Relaxed structures: Im-3m Na(110) on Fm-3m DyH2(110)

6 cells of Na(110) on 4 of DyH2(110), with [1-1-1] along [1-10]; the film is strained by +0.9% and +0.9% in the plane and −0.5% along its normal. The learned potential PET-MAD placed the film on the substrate, for up to three pairs of terminations. DFT then relaxed up to 6 Å on each side of the interface, with the rest of the substrate held and the rest of the film rigid, and the same atoms of each slab alone.

The interface (Dy28H56Na24), relaxed in r2SCAN+rVV10:
108
Lattice="7.309 0 0 0 10.3365 0 0 0 35.84" pbc="T T F"
H 1.835 1.234 6.844
H 5.489 1.234 6.844
H 1.838 3.935 6.844
H 5.493 3.935 6.844
H 1.835 6.403 6.844
H 5.489 6.403 6.844
H 1.838 9.104 6.844
H 5.493 9.104 6.844
Dy 0.01 5.166 7.157
Dy 3.665 5.166 7.157
Dy 0.01 10.334 7.157
Dy 3.665 10.334 7.157
H 0.004 1.304 8.82
H 3.659 1.304 8.82
Dy 1.831 2.584 8.768
Dy 5.486 2.584 8.768
H 0.002 3.865 8.823
H 3.656 3.865 8.823
H 0.004 6.472 8.82
H 3.659 6.472 8.82
Dy 1.831 7.752 8.768
Dy 5.486 7.752 8.768
H 0.002 9.033 8.823
H 3.656 9.033 8.823
Dy 0.001 -0.001 10.668
Dy 3.656 -0.001 10.668
H 1.827 1.314 10.655
H 5.481 1.314 10.655
H 1.827 3.856 10.652
H 5.481 3.856 10.652
Dy 0.001 5.168 10.668
Dy 3.656 5.168 10.668
H 1.827 6.482 10.655
H 5.481 6.482 10.655
H 1.827 9.025 10.652
H 5.481 9.025 10.652
H 0 1.292 12.493
H 3.655 1.292 12.493
Dy 1.827 2.584 12.493
Dy 5.482 2.584 12.493
H 0 3.876 12.493
H 3.655 3.876 12.493
H 0 6.46 12.493
H 3.655 6.46 12.493
Dy 1.827 7.752 12.493
Dy 5.482 7.752 12.493
H 0 9.044 12.493
H 3.655 9.044 12.493
Dy 3.65 0 14.311
Dy 7.305 0 14.311
H 1.823 1.303 14.318
H 5.478 1.303 14.318
H 1.823 3.867 14.316
H 5.477 3.867 14.316
Dy 3.65 5.169 14.31
Dy 7.305 5.169 14.31
H 1.823 6.47 14.316
H 5.477 6.47 14.316
H 1.823 9.034 14.318
H 5.478 9.034 14.318
H 3.648 1.304 16.15
H 7.303 1.304 16.15
H 3.648 9.033 16.149
H 7.303 9.033 16.149
Dy 1.821 2.587 16.181
Dy 5.475 2.587 16.18
H 3.645 3.872 16.156
H 7.3 3.872 16.156
H 3.645 6.467 16.155
H 7.3 6.467 16.155
Dy 1.82 7.751 16.18
Dy 5.475 7.751 16.18
H 1.824 1.238 17.933
H 5.479 1.238 17.932
H 1.804 3.942 17.931
H 5.459 3.942 17.931
Dy 3.632 5.171 17.879
Dy 7.287 5.171 17.878
H 1.805 6.403 17.939
H 5.459 6.403 17.938
H 1.825 9.095 17.937
H 5.48 9.095 17.937
Dy 0.003 10.335 17.871
Dy 3.657 10.335 17.871
Na 1.7 2.673 19.832
Na 5.354 2.674 19.831
Na 1.734 7.667 19.864
Na 5.388 7.666 19.864
Na 3.017 0.036 21.448
Na 6.669 0.036 21.447
Na 3.261 5.121 22.066
Na 6.917 5.122 22.067
Na 1.419 2.123 23.432
Na 5.074 2.127 23.431
Na 0.784 8.215 23.389
Na 4.438 8.212 23.388
Na 2.904 0.009 26.211
Na 6.559 0.009 26.211
Na 0.468 3.454 26.211
Na 4.122 3.454 26.211
Na 1.686 6.899 26.211
Na 5.341 6.899 26.211
Na 1.693 1.728 29.075
Na 5.347 1.728 29.075
Na 2.911 5.174 29.075
Na 6.566 5.174 29.075
Na 0.475 8.619 29.075
Na 4.129 8.619 29.075

The strained slab of Im-3m Na(110) alone (Na24), relaxed in r2SCAN+rVV10:
24
Lattice="7.309 0 0 0 10.3365 0 0 0 22.4" pbc="T T F"
Na 2.875 0.041 6.937
Na 6.533 0.041 6.905
Na 0.432 3.487 6.926
Na 4.086 3.489 6.91
Na 1.655 6.933 6.904
Na 5.312 6.936 6.907
Na 1.638 1.748 9.729
Na 5.294 1.742 9.716
Na 2.839 5.192 9.713
Na 6.492 5.197 9.722
Na 0.416 8.639 9.716
Na 4.073 8.63 9.725
Na 2.851 0.018 12.679
Na 6.505 0.018 12.679
Na 0.414 3.463 12.679
Na 4.069 3.463 12.679
Na 1.633 6.909 12.679
Na 5.287 6.909 12.679
Na 1.639 1.738 15.543
Na 5.294 1.738 15.543
Na 2.857 5.183 15.543
Na 6.512 5.183 15.543
Na 0.421 8.629 15.543
Na 4.076 8.629 15.543
